Relaxed surfaces of Sc2InGe2 (P4/mbm)

Miller indices refer to the conventional cell with roughly a = 7.0 Å, c = 3.8 Å. A slab's termination, or an adsorbate's site, needn't be the most stable one. Unless it was free, the lattice is the bulk crystal's, which may come from another functional.

A (100) slab (16 Ge, 8 In and 16 Sc atoms), relaxed in r2SCAN:
40
Lattice="3.9467 0 0 0 14.1492 0 0 0 29.0492" pbc="T T F"
In 1.973 14.129 7.462
Ge 1.973 4.191 8.389
Ge 1.973 11.402 8.375
Sc 0 2.294 8.775
Sc 0 9.572 8.901
Sc 0 5.691 9.705
Ge 1.973 7.871 9.903
Sc 0 12.844 9.855
Ge 1.973 0.836 10.184
In 1.973 3.533 10.991
In 1.973 10.599 11.021
Ge 1.973 6.251 11.824
Ge 1.973 13.275 11.96
Sc 0 8.335 12.199
Sc 0 1.249 12.295
Sc 0 4.8 13.265
Sc 0 11.856 13.326
Ge 1.973 9.734 13.648
Ge 1.973 2.676 13.655
In 1.973 7.07 14.47
In 1.973 0.004 14.579
Ge 1.973 4.399 15.394
Ge 1.973 11.489 15.401
Sc 0 9.368 15.723
Sc 0 2.275 15.784
Sc 0 5.825 16.754
Sc 0 12.889 16.85
Ge 1.973 7.949 17.089
Ge 1.973 0.824 17.225
In 1.973 10.625 18.028
In 1.973 3.542 18.058
Ge 1.973 6.238 18.865
Ge 1.973 13.353 19.146
Sc 0 8.38 19.194
Sc 0 1.384 19.344
Sc 0 11.652 20.148
Sc 0 4.78 20.274
Ge 1.973 2.884 20.661
Ge 1.973 9.822 20.674
In 1.973 7.095 21.587

A (100) slab (8 Ge, 4 In and 8 Sc atoms), relaxed in r2SCAN with the first 7 atoms held:
20
Lattice="3.9467 0 0 0 7.0746 0 0 0 28.1717" pbc="T T F"
Ge 1.973 6.197 11.865
Sc 0 1.249 12.236
Sc 0 4.786 13.276
Ge 1.973 2.66 13.647
In 1.973 0 14.525
Ge 1.973 4.415 15.402
Sc 0 2.289 15.773
In 1.973 6.991 7.392
Ge 1.973 4.232 8.311
Sc 0 2.296 8.684
Sc 0 5.701 9.764
Ge 1.973 0.831 10.089
In 1.973 3.52 10.954
Sc 0 5.831 16.808
Ge 1.973 0.843 17.173
In 1.973 3.562 18.023
Ge 1.973 6.281 19.069
Sc 0 1.338 19.287
Sc 0 4.624 20.112
Ge 1.973 2.804 20.621

A (110) slab (12 Ge, 6 In and 12 Sc atoms), relaxed in r2SCAN:
30
Lattice="3.9467 0 0 0 10.005 0 0 0 29.9075" pbc="T T F"
In 1.973 0.056 7.567
Sc 0 2.249 8.374
Ge 1.973 7.484 8.746
Ge 1.973 3.821 9.521
Sc 0 5.813 9.925
Sc 0 9.235 10.033
Ge 1.973 1.326 10.095
Ge 1.973 7.526 11.231
Sc 0 2.581 11.729
In 1.973 4.989 12.329
In 1.973 -0.001 12.495
Sc 0 7.481 13.229
Ge 1.973 2.509 13.712
Sc 0 0.745 14.954
Sc 0 4.27 14.954
Ge 1.973 6.215 14.954
Ge 1.973 8.7 14.954
Ge 1.973 2.509 16.195
Sc 0 7.481 16.679
In 1.973 -0.001 17.413
In 1.973 4.989 17.578
Sc 0 2.581 18.179
Ge 1.973 7.526 18.677
Ge 1.973 1.326 19.813
Sc 0 9.235 19.875
Sc 0 5.813 19.983
Ge 1.973 3.821 20.387
Ge 1.973 7.484 21.162
Sc 0 2.249 21.533
In 1.973 0.056 22.34

A (210) slab (32 Ge, 16 In and 32 Sc atoms), relaxed in r2SCAN:
80
Lattice="3.9467 0 0 0 31.6386 0 0 0 27.5554" pbc="T T F"
In 1.973 30.298 7.542
Ge 1.973 11.38 7.921
Ge 1.973 23.333 7.943
Ge 1.973 27.374 7.876
Ge 1.973 7.353 8.038
Sc 0 9.338 8.427
Sc 0 25.324 8.404
In 1.973 3.16 8.84
In 1.973 19.011 8.837
Sc 0 16.639 9.027
Sc 0 0.611 9.093
Sc 0 21.811 9.165
Sc 0 5.848 9.267
Sc 0 12.696 9.534
Sc 0 28.635 9.633
Ge 1.973 14.784 9.65
Ge 1.973 26.618 10.25
Ge 1.973 10.653 10.251
Ge 1.973 30.57 10.324
In 1.973 23.831 10.58
In 1.973 7.878 10.678
Ge 1.973 17.022 10.942
Ge 1.973 1.31 11.022
Ge 1.973 20.95 10.957
Ge 1.973 5.029 11.1
Sc 0 18.912 11.639
Sc 0 3.085 11.83
In 1.973 12.74 12.011
Sc 0 10.036 12.145
Sc 0 15.263 12.104
Sc 0 25.924 12.148
In 1.973 28.52 12.227
Sc 0 31.133 12.372
Sc 0 22.253 12.712
Sc 0 6.397 12.836
Ge 1.973 20.193 13.315
Ge 1.973 24.142 13.36
Ge 1.973 4.361 13.522
Ge 1.973 8.274 13.463
In 1.973 17.393 13.695
In 1.973 1.59 13.86
Ge 1.973 14.623 14.033
Ge 1.973 10.709 14.093
Ge 1.973 26.48 14.196
Ge 1.973 30.429 14.241
Sc 0 12.586 14.72
Sc 0 28.369 14.843
Sc 0 19.489 15.184
In 1.973 22.102 15.328
Sc 0 8.948 15.411
Sc 0 24.697 15.407
Sc 0 3.72 15.452
In 1.973 6.243 15.544
Sc 0 15.898 15.725
Sc 0 0.071 15.916
Ge 1.973 13.954 16.455
Ge 1.973 17.673 16.534
Ge 1.973 1.961 16.614
Ge 1.973 29.671 16.599
In 1.973 11.105 16.878
In 1.973 26.791 16.976
Ge 1.973 20.052 17.231
Ge 1.973 8.33 17.305
Ge 1.973 24.004 17.306
Ge 1.973 4.199 17.905
Sc 0 21.987 17.922
Sc 0 6.288 18.022
Sc 0 13.135 18.288
Sc 0 28.811 18.39
Sc 0 2.344 18.528
Sc 0 18.372 18.463
In 1.973 15.823 18.716
In 1.973 31.611 18.719
Sc 0 9.645 19.129
Sc 0 25.297 19.151
Ge 1.973 11.63 19.518
Ge 1.973 7.603 19.634
Ge 1.973 27.288 19.612
Ge 1.973 23.248 19.679
In 1.973 20.324 20.013

A (310) slab (20 Ge, 10 In and 20 Sc atoms), relaxed in r2SCAN:
50
Lattice="3.9467 0 0 0 22.3719 0 0 0 24.9759" pbc="T T F"
Ge 1.973 20.005 7.572
Sc 0 13.235 7.784
Ge 1.973 1.615 7.949
Ge 1.973 7.387 7.922
Sc 0 9.292 7.893
In 1.973 15.618 7.866
In 1.973 4.523 8.056
Ge 1.973 11.283 8.15
Sc 0 21.909 8.279
Sc 0 18.35 8.597
Ge 1.973 13.379 9.703
Sc 0 6.415 9.769
Sc 0 2.73 9.866
Ge 1.973 0.628 10.238
In 1.973 8.966 10.209
Ge 1.973 17.24 10.258
In 1.973 20.164 10.257
Sc 0 11.473 10.634
Sc 0 15.157 10.674
Ge 1.973 4.528 10.847
Ge 1.973 6.735 11.936
Sc 0 22.066 12.035
Sc 0 18.325 12.152
Ge 1.973 10.628 12.447
In 1.973 2.237 12.488
In 1.973 13.423 12.488
Ge 1.973 16.218 12.529
Sc 0 8.521 12.824
Sc 0 4.78 12.941
Ge 1.973 20.111 13.04
Ge 1.973 22.319 14.129
Sc 0 11.689 14.302
Sc 0 15.373 14.341
Ge 1.973 3.846 14.738
In 1.973 6.682 14.719
Ge 1.973 9.606 14.718
In 1.973 17.88 14.767
Sc 0 1.744 15.11
Sc 0 20.431 15.207
Ge 1.973 13.467 15.273
Sc 0 8.496 16.379
Sc 0 4.938 16.697
Ge 1.973 15.563 16.826
In 1.973 22.323 16.92
Ge 1.973 2.859 17.027
In 1.973 11.228 17.11
Sc 0 17.554 17.083
Ge 1.973 19.459 17.054
Sc 0 13.611 17.192
Ge 1.973 6.841 17.404

A (211) slab (40 Ge, 20 In and 40 Sc atoms), relaxed in r2SCAN:
100
Lattice="10.5997 0 0 -4.7218 15.0982 0 0 0 27.2428" pbc="T T F"
In 1.7 0.595 7.367
Ge 1.484 15.008 8.249
Ge 4.997 3.713 8.283
In -0.909 4.702 8.267
Ge -1.424 7.463 8.268
Ge -2.649 11.294 8.277
In 2.044 12.25 8.325
Sc 1.262 6.964 8.502
Sc 4.154 14.512 8.523
Sc 6.751 5.858 8.724
Sc -0.921 13.467 8.678
Ge 3.762 5.766 8.835
Ge -3.914 13.358 8.791
Ge -0.39 1.936 8.881
Sc 1.999 3.524 8.879
Ge 2.541 9.488 8.886
Sc 4.917 11.105 8.883
In 7.021 8.884 9.04
Sc -0.316 9.982 9.137
Sc 7.355 2.446 9.153
In 4.178 1.357 9.334
Sc 4.396 7.929 10.524
Sc 1.417 0.346 10.747
Ge 8.007 4.591 10.828
Ge 0.339 12.152 10.785
Ge 9.15 0.818 10.894
Ge 1.496 8.363 10.873
Sc -0.958 6.947 11.081
Sc 1.964 14.515 11.082
Sc 5.045 4.299 11.249
In 2.101 5.613 11.174
Sc -2.614 11.851 11.2
In 5.018 13.168 11.189
Ge 6.757 6.687 11.426
Ge 5.64 10.357 11.417
Ge -0.904 14.22 11.439
Ge 2.665 2.821 11.48
Sc -0.229 3.351 11.611
Sc 2.704 10.903 11.588
In 7.275 2.316 12.327
In -0.395 9.843 12.277
Sc 4.364 1.264 13.145
Sc 7.301 8.807 13.127
Ge 1.456 1.72 13.323
Ge 0.275 5.493 13.321
Ge 4.398 9.27 13.252
Ge 3.206 13.04 13.317
Sc 1.994 7.87 13.543
Sc 9.647 0.325 13.575
In 4.986 6.532 13.621
In -2.674 14.081 13.621
Sc 7.979 5.194 13.7
Sc 0.326 12.739 13.667
Ge 6.767 0.024 13.926
Ge -0.902 7.571 13.922
Ge -2.083 11.344 13.92
Ge 5.575 3.794 13.99
Sc 2.672 4.257 14.116
Sc 5.609 11.8 14.098
In 2.698 10.748 14.916
In -0.232 3.221 14.966
Sc -0.398 9.713 15.632
Sc 7.269 2.16 15.655
Ge 4.333 2.707 15.826
Ge 3.216 6.377 15.817
Ge 7.308 10.243 15.763
Ge 6.155 13.942 15.804
Sc 1.987 1.213 16.043
Sc 4.928 8.765 15.994
In 7.872 7.451 16.068
In 0.233 14.994 16.054
Sc 0.332 6.117 16.162
Sc 3.287 13.647 16.161
Ge 0.823 12.246 16.349
Ge 8.477 4.701 16.37
Ge 1.966 8.473 16.415
Ge 9.634 0.912 16.458
Sc -2.044 12.718 16.496
Sc 5.577 5.135 16.719
In 5.795 11.707 17.908
Sc -0.311 3.082 18.106
Sc 2.618 10.618 18.089
In 2.952 4.18 18.203
Sc 5.056 1.959 18.359
Ge 7.432 3.576 18.357
Ge 6.211 7.298 18.408
Sc -2.626 9.54 18.364
Ge -0.237 11.128 18.362
Sc 3.222 7.206 18.519
Ge -1.435 14.804 18.452
Sc -4.427 14.695 18.565
Sc -1.889 6.1 18.74
Sc 1.097 13.65 18.72
In 7.929 0.814 18.918
Ge 2.022 1.769 18.966
Ge 0.797 5.601 18.975
In 0.282 8.362 18.976
Ge 4.976 9.351 18.96
Ge 3.767 13.154 18.994
In -2.327 12.469 19.876
